Relaxed structures: R3m MoS2(0001) on P-3m1 BaMg2P2(0001)

7 cells of MoS2(0001) on 4 of BaMg2P2(0001), with [1-540] along [11-20]; the film is strained by +3.5% and +3.5% in the plane and −1.6% along its normal. The learned potential PET-MAD placed the film on the substrate, for up to three pairs of terminations. DFT then relaxed up to 6 Å on each side of the interface, with the rest of the substrate held and the rest of the film rigid, and the same atoms of each slab alone.

The interface (12 Ba, 24 Mg, 28 Mo, 24 P and 56 S atoms), relaxed in r2SCAN+rVV10:
144
Lattice="8.7 0 0 -4.35 7.5345 0 0 0 60.48" pbc="T T F"
Mg 2.169 1.257 7.879
Mg 6.519 1.257 7.879
Mg -0.006 5.025 7.879
Mg 4.344 5.025 7.879
P -0.004 2.511 8.43
P 4.346 2.511 8.43
P -2.179 6.279 8.43
P 2.171 6.279 8.43
Ba 0.001 0.003 10.611
Ba 4.351 0.003 10.611
Ba -2.174 3.77 10.611
Ba 2.176 3.77 10.611
P 2.175 1.256 12.697
P 6.525 1.256 12.697
P 0 5.023 12.697
P 4.35 5.023 12.697
Mg 0 2.511 13.455
Mg 4.35 2.511 13.455
Mg -2.175 6.279 13.455
Mg 2.175 6.279 13.455
Mg 2.175 1.256 15.313
Mg 6.525 1.256 15.313
Mg 0 5.023 15.313
Mg 4.35 5.023 15.313
P 0 2.511 16.072
P 4.35 2.511 16.072
P -2.175 6.279 16.072
P 2.175 6.279 16.072
Ba 0 0 18.173
Ba 4.35 0 18.173
Ba -2.175 3.767 18.173
Ba 2.175 3.767 18.173
P 2.175 1.256 20.275
P 6.525 1.256 20.275
P 0 5.023 20.275
P 4.35 5.023 20.275
Mg 0 2.511 21.034
Mg 4.35 2.511 21.034
Mg -2.175 6.279 21.034
Mg 2.175 6.279 21.034
Mg 2.175 1.256 22.891
Mg 6.525 1.256 22.891
Mg 0 5.023 22.891
Mg 4.35 5.023 22.891
P 0 2.511 23.65
P 4.35 2.511 23.65
P -2.175 6.279 23.65
P 2.175 6.279 23.65
Ba 4.35 0.007 25.791
Ba -2.174 3.767 25.783
Ba 2.17 3.762 25.791
Ba -4.342 7.531 25.791
P 2.171 1.258 27.932
P 6.538 1.255 27.883
P -0.009 5.04 27.883
P 4.337 5.013 27.882
Mg 4.392 2.506 28.604
Mg -0.017 2.552 28.605
Mg -2.202 6.245 28.604
Mg 2.174 6.279 28.583
S 7.776 0.164 31.256
S 2.184 1.255 31.294
S 5.256 2.331 31.253
S -0.285 3.377 31.252
S 2.793 4.493 31.256
S -2.771 5.591 31.252
S 0.333 6.643 31.256
Mo 5.913 0.537 32.782
Mo 0.327 1.595 32.803
Mo 3.407 2.694 32.803
Mo -2.166 3.767 32.754
Mo 0.941 4.844 32.781
Mo 4.048 5.919 32.782
Mo -1.531 7.012 32.803
S 7.773 0.168 34.309
S 2.184 1.255 34.336
S 5.295 2.342 34.29
S -0.313 3.406 34.29
S 2.798 4.494 34.309
S -2.78 5.552 34.29
S 0.331 6.638 34.309
S 4.045 0.898 37.336
S 7.152 1.975 37.336
S 1.559 3.051 37.336
S 4.667 4.127 37.336
S -0.926 5.204 37.336
S 2.181 6.28 37.336
S -3.412 7.356 37.336
Mo 7.775 0.181 38.861
Mo 2.182 1.258 38.861
Mo 5.289 2.334 38.861
Mo -0.304 3.41 38.861
Mo 2.803 4.487 38.861
Mo -2.79 5.563 38.861
Mo 0.317 6.639 38.861
S 4.047 0.898 40.386
S 7.154 1.974 40.386
S 1.561 3.051 40.386
S 4.668 4.127 40.386
S -0.924 5.203 40.386
S 2.183 6.28 40.386
S -3.41 7.356 40.386
S 5.91 0.539 43.443
S 0.317 1.616 43.443
S 3.424 2.692 43.443
S -2.169 3.768 43.443
S 0.938 4.845 43.443
S 4.045 5.921 43.443
S -1.548 6.998 43.443
Mo 4.046 0.899 44.967
Mo 7.153 1.975 44.967
Mo 1.56 3.052 44.967
Mo 4.667 4.128 44.967
Mo -0.925 5.204 44.967
Mo 2.182 6.281 44.967
Mo -3.411 7.357 44.967
S 5.911 0.539 46.493
S 0.318 1.615 46.493
S 3.426 2.692 46.493
S -2.167 3.768 46.493
S 0.94 4.845 46.493
S 4.047 5.921 46.493
S -1.546 6.997 46.493
S 7.768 0.181 49.508
S 2.175 1.258 49.508
S 5.282 2.334 49.508
S -0.311 3.41 49.508
S 2.796 4.487 49.508
S -2.797 5.563 49.508
S 0.31 6.639 49.508
Mo 5.906 0.539 51.032
Mo 0.313 1.615 51.032
Mo 3.42 2.692 51.032
Mo -2.173 3.768 51.032
Mo 0.934 4.845 51.032
Mo 4.041 5.921 51.032
Mo -1.552 6.997 51.032
S 7.77 0.181 52.557
S 2.177 1.257 52.557
S 5.284 2.333 52.557
S -0.309 3.41 52.557
S 2.799 4.486 52.557
S -2.794 5.562 52.557
S 0.313 6.639 52.557

The strained slab of R3m MoS2(0001) alone (28 Mo and 56 S atoms), relaxed in r2SCAN+rVV10:
84
Lattice="8.7 0 0 -4.35 7.5345 0 0 0 34.56" pbc="T T F"
S 7.774 0.176 6.635
S 2.181 1.253 6.635
S 5.289 2.329 6.635
S -0.304 3.405 6.635
S 2.803 4.482 6.635
S -2.79 5.558 6.635
S 0.317 6.635 6.635
Mo 5.911 0.535 8.155
Mo 0.318 1.611 8.155
Mo 3.425 2.688 8.155
Mo -2.168 3.764 8.155
Mo 0.939 4.84 8.155
Mo 4.046 5.917 8.155
Mo -1.547 6.993 8.155
S 7.774 0.176 9.674
S 2.182 1.253 9.674
S 5.289 2.329 9.674
S -0.304 3.405 9.674
S 2.803 4.482 9.674
S -2.79 5.558 9.674
S 0.317 6.635 9.674
S 4.046 0.894 12.706
S 7.153 1.97 12.706
S 1.56 3.047 12.706
S 4.667 4.123 12.706
S -0.926 5.2 12.706
S 2.181 6.276 12.706
S -3.412 7.352 12.706
Mo 7.775 0.177 14.23
Mo 2.182 1.254 14.23
Mo 5.289 2.33 14.23
Mo -0.304 3.406 14.23
Mo 2.804 4.483 14.23
Mo -2.789 5.559 14.23
Mo 0.318 6.635 14.23
S 4.048 0.894 15.756
S 7.155 1.97 15.756
S 1.562 3.047 15.756
S 4.669 4.123 15.756
S -0.924 5.199 15.756
S 2.183 6.276 15.756
S -3.41 7.352 15.756
S 5.91 0.535 18.812
S 0.317 1.612 18.812
S 3.424 2.688 18.812
S -2.169 3.764 18.812
S 0.938 4.841 18.812
S 4.046 5.917 18.812
S -1.547 6.994 18.812
Mo 4.046 0.895 20.337
Mo 7.154 1.971 20.337
Mo 1.561 3.047 20.337
Mo 4.668 4.124 20.337
Mo -0.925 5.2 20.337
Mo 2.182 6.277 20.337
Mo -3.411 7.353 20.337
S 5.912 0.535 21.862
S 0.319 1.611 21.862
S 3.426 2.688 21.862
S -2.167 3.764 21.862
S 0.94 4.84 21.862
S 4.047 5.917 21.862
S -1.545 6.993 21.862
S 7.768 0.177 24.877
S 2.175 1.254 24.877
S 5.282 2.33 24.877
S -0.311 3.406 24.877
S 2.797 4.482 24.877
S -2.796 5.559 24.877
S 0.311 6.635 24.877
Mo 5.906 0.535 26.402
Mo 0.313 1.611 26.402
Mo 3.42 2.688 26.402
Mo -2.173 3.764 26.402
Mo 0.934 4.84 26.402
Mo 4.042 5.917 26.402
Mo -1.551 6.993 26.402
S 7.77 0.176 27.926
S 2.178 1.253 27.926
S 5.285 2.329 27.926
S -0.308 3.405 27.926
S 2.799 4.482 27.926
S -2.794 5.558 27.926
S 0.313 6.635 27.926
